Relaxed structures: GdSiO

A uniaxial stress strained GdSiO along [11-20]. Positive strain is tensile. Indices refer to the conventional cell of the ordered crystal (R-3m). The atoms and the rest of the lattice relaxed, so that the only stress is the imposed one.

GdSiO (C2/m), spin-polarized, relaxed in r2SCANh:
{"group": "C2/m", "cell": {"a": 6.616, "b": 3.82, "c": 8.73, "beta": 104.62}, "sites": [["Gd", "4i", 0.2243, 0, 0.673], ["O", "4i", 0.1316, 0, 0.3949], ["Si", "4i", 0.1477, 0.5, 0.9431]]}

GdSiO (C2/m), spin-polarized, relaxed in HSE06:
{"group": "C2/m", "cell": {"a": 6.616, "b": 3.819, "c": 8.737, "beta": 104.61}, "sites": [["Gd", "4i", 0.2243, 0, 0.6729], ["O", "4i", 0.1316, 0, 0.3949], ["Si", "4i", 0.1477, 0.5, 0.9429]]}

GdSiO (C2/m), -2% uniaxial strain along [11-20], spin-polarized, relaxed in PBEsol:
{"group": "P-1", "cell": {"a": 3.72, "b": 3.799, "c": 8.643, "alpha": 77.41, "beta": 77.58, "gamma": 60.74}, "sites": [["Gd", "2i", 0.2236, 0.227, 0.3262], ["O", "2i", 0.1289, 0.1359, 0.6064], ["Si", "2i", 0.3538, 0.3503, 0.9418]]}

GdSiO (C2/m), -2% uniaxial strain along [11-20], spin-polarized, relaxed in r2SCAN:
{"group": "P-1", "cell": {"a": 3.746, "b": 3.824, "c": 8.751, "alpha": 77.43, "beta": 77.65, "gamma": 60.71}, "sites": [["Gd", "2i", 0.2234, 0.2273, 0.3263], ["O", "2i", 0.1294, 0.1361, 0.6052], ["Si", "2i", 0.3532, 0.3504, 0.9431]]}

GdSiO (C2/m), -2% uniaxial strain along [11-20], spin-polarized, relaxed in r2SCANh:
{"group": "P-1", "cell": {"a": 3.744, "b": 3.821, "c": 8.756, "alpha": 90.46, "beta": 102.33, "gamma": 119.33}, "sites": [["Gd", "2i", 0.4503, 0.2271, 0.6735], ["O", "2i", 0.2657, 0.1362, 0.3953], ["Si", "2i", 0.2964, 0.6496, 0.9431]]}

GdSiO (C2/m), -2% uniaxial strain along [11-20], spin-polarized, relaxed in HSE06:
{"group": "P-1", "cell": {"a": 3.743, "b": 3.82, "c": 8.764, "alpha": 90.46, "beta": 102.32, "gamma": 119.33}, "sites": [["Gd", "2i", 0.4502, 0.227, 0.6734], ["O", "2i", 0.2657, 0.1362, 0.3952], ["Si", "2i", 0.2963, 0.6496, 0.9429]]}

GdSiO (C2/m), -1% uniaxial strain along [11-20], spin-polarized, relaxed in PBEsol:
{"group": "P-1", "cell": {"a": 3.758, "b": 3.797, "c": 8.631, "alpha": 77.36, "beta": 77.44, "gamma": 60.39}, "sites": [["Gd", "2i", 0.2241, 0.2257, 0.3265], ["O", "2i", 0.13, 0.1335, 0.6066], ["Si", "2i", 0.3533, 0.3515, 0.9418]]}

GdSiO (C2/m), -1% uniaxial strain along [11-20], spin-polarized, relaxed in r2SCAN:
{"group": "P-1", "cell": {"a": 3.784, "b": 3.823, "c": 8.738, "alpha": 77.39, "beta": 77.5, "gamma": 60.37}, "sites": [["Gd", "2i", 0.2239, 0.2259, 0.3266], ["O", "2i", 0.1305, 0.1338, 0.6054], ["Si", "2i", 0.3527, 0.3513, 0.9431]]}

GdSiO (C2/m), -1% uniaxial strain along [11-20], spin-polarized, relaxed in r2SCANh:
{"group": "P-1", "cell": {"a": 3.782, "b": 3.82, "c": 8.743, "alpha": 90.23, "beta": 102.48, "gamma": 119.66}, "sites": [["Gd", "2i", 0.4495, 0.2257, 0.6732], ["O", "2i", 0.2645, 0.1339, 0.3951], ["Si", "2i", 0.2959, 0.6486, 0.9431]]}

GdSiO (C2/m), -1% uniaxial strain along [11-20], spin-polarized, relaxed in HSE06:
{"group": "P-1", "cell": {"a": 3.782, "b": 3.82, "c": 8.75, "alpha": 90.23, "beta": 102.47, "gamma": 119.66}, "sites": [["Gd", "2i", 0.4494, 0.2256, 0.6731], ["O", "2i", 0.2644, 0.1339, 0.395], ["Si", "2i", 0.2958, 0.6486, 0.9429]]}

GdSiO (C2/m), +1% uniaxial strain along [11-20], spin-polarized, relaxed in PBEsol:
{"group": "P-1", "cell": {"a": 3.795, "b": 3.798, "c": 8.606, "alpha": 77.31, "beta": 77.31, "gamma": 60.65}, "sites": [["Gd", "2i", 0.2246, 0.225, 0.327], ["O", "2i", 0.1321, 0.1322, 0.607], ["Si", "2i", 0.3523, 0.3521, 0.9418]]}

GdSiO (C2/m), +1% uniaxial strain along [11-20], spin-polarized, relaxed in r2SCAN:
{"group": "P-1", "cell": {"a": 3.822, "b": 3.824, "c": 8.712, "alpha": 77.35, "beta": 77.35, "gamma": 60.65}, "sites": [["Gd", "2i", 0.2247, 0.225, 0.3271], ["O", "2i", 0.1325, 0.1326, 0.6057], ["Si", "2i", 0.3519, 0.3518, 0.9431]]}

GdSiO (C2/m), +1% uniaxial strain along [11-20], spin-polarized, relaxed in r2SCANh:
{"group": "P-1", "cell": {"a": 3.819, "b": 3.82, "c": 8.717, "alpha": 77.35, "beta": 77.37, "gamma": 60.67}, "sites": [["Gd", "2i", 0.2248, 0.2249, 0.3273], ["O", "2i", 0.1327, 0.1327, 0.6052], ["Si", "2i", 0.3518, 0.352, 0.9431]]}

GdSiO (C2/m), +1% uniaxial strain along [11-20], spin-polarized, relaxed in HSE06:
{"group": "P-1", "cell": {"a": 3.819, "b": 3.82, "c": 8.723, "alpha": 77.37, "beta": 77.38, "gamma": 60.67}, "sites": [["Gd", "2i", 0.2248, 0.2248, 0.3274], ["O", "2i", 0.1327, 0.1327, 0.6052], ["Si", "2i", 0.3519, 0.352, 0.9429]]}

GdSiO (C2/m), +2% uniaxial strain along [11-20], spin-polarized, relaxed in PBEsol:
{"group": "P-1", "cell": {"a": 3.794, "b": 3.797, "c": 8.592, "alpha": 77.35, "beta": 77.35, "gamma": 61.33}, "sites": [["Gd", "2i", 0.2249, 0.2254, 0.3273], ["O", "2i", 0.1333, 0.1333, 0.6072], ["Si", "2i", 0.3517, 0.3516, 0.9418]]}

GdSiO (C2/m), +2% uniaxial strain along [11-20], spin-polarized, relaxed in r2SCAN:
{"group": "P-1", "cell": {"a": 3.822, "b": 3.824, "c": 8.699, "alpha": 77.35, "beta": 77.36, "gamma": 61.32}, "sites": [["Gd", "2i", 0.2251, 0.2255, 0.3274], ["O", "2i", 0.1336, 0.1336, 0.6058], ["Si", "2i", 0.3515, 0.3514, 0.9431]]}

GdSiO (C2/m), +2% uniaxial strain along [11-20], spin-polarized, relaxed in r2SCANh:
{"group": "P-1", "cell": {"a": 3.819, "b": 3.82, "c": 8.704, "alpha": 77.36, "beta": 77.37, "gamma": 61.34}, "sites": [["Gd", "2i", 0.2253, 0.2254, 0.3276], ["O", "2i", 0.1337, 0.1338, 0.6054], ["Si", "2i", 0.3514, 0.3515, 0.9431]]}

GdSiO (C2/m), +2% uniaxial strain along [11-20], spin-polarized, relaxed in HSE06:
{"group": "P-1", "cell": {"a": 3.819, "b": 3.82, "c": 8.709, "alpha": 77.37, "beta": 77.38, "gamma": 61.33}, "sites": [["Gd", "2i", 0.2252, 0.2253, 0.3277], ["O", "2i", 0.1337, 0.1337, 0.6054], ["Si", "2i", 0.3514, 0.3516, 0.9429]]}

GdSiO (C2/m), +2% uniaxial strain along [11-20], other dimensions held, spin-polarized, relaxed in PBEsol:
{"group": "P-1", "cell": {"a": 3.815, "b": 3.818, "c": 8.62, "alpha": 77.33, "beta": 77.34, "gamma": 60.96}, "sites": [["Gd", "2i", 0.2244, 0.2248, 0.3278], ["O", "2i", 0.1326, 0.1327, 0.6069], ["Si", "2i", 0.3519, 0.3518, 0.9421]]}

GdSiO (C2/m), +2% uniaxial strain along [11-20], other dimensions held, spin-polarized, relaxed in r2SCAN:
{"group": "P-1", "cell": {"a": 3.842, "b": 3.844, "c": 8.726, "alpha": 77.4, "beta": 77.41, "gamma": 60.97}, "sites": [["Gd", "2i", 0.2245, 0.2248, 0.3279], ["O", "2i", 0.133, 0.1331, 0.6056], ["Si", "2i", 0.3517, 0.3516, 0.9432]]}

GdSiO (C2/m), +2% uniaxial strain along [11-20], other dimensions held, spin-polarized, relaxed in r2SCANh:
{"group": "P-1", "cell": {"a": 3.839, "b": 3.839, "c": 8.73, "alpha": 77.41, "beta": 77.43, "gamma": 60.99}, "sites": [["Gd", "2i", 0.2247, 0.2247, 0.328], ["O", "2i", 0.1332, 0.1333, 0.6051], ["Si", "2i", 0.3515, 0.3517, 0.9432]]}

GdSiO (C2/m), +2% uniaxial strain along [11-20], other dimensions held, spin-polarized, relaxed in HSE06:
{"group": "P-1", "cell": {"a": 3.839, "b": 3.839, "c": 8.737, "alpha": 77.43, "beta": 77.44, "gamma": 60.99}, "sites": [["Gd", "2i", 0.2246, 0.2246, 0.3282], ["O", "2i", 0.1332, 0.1333, 0.6051], ["Si", "2i", 0.3516, 0.3518, 0.943]]}
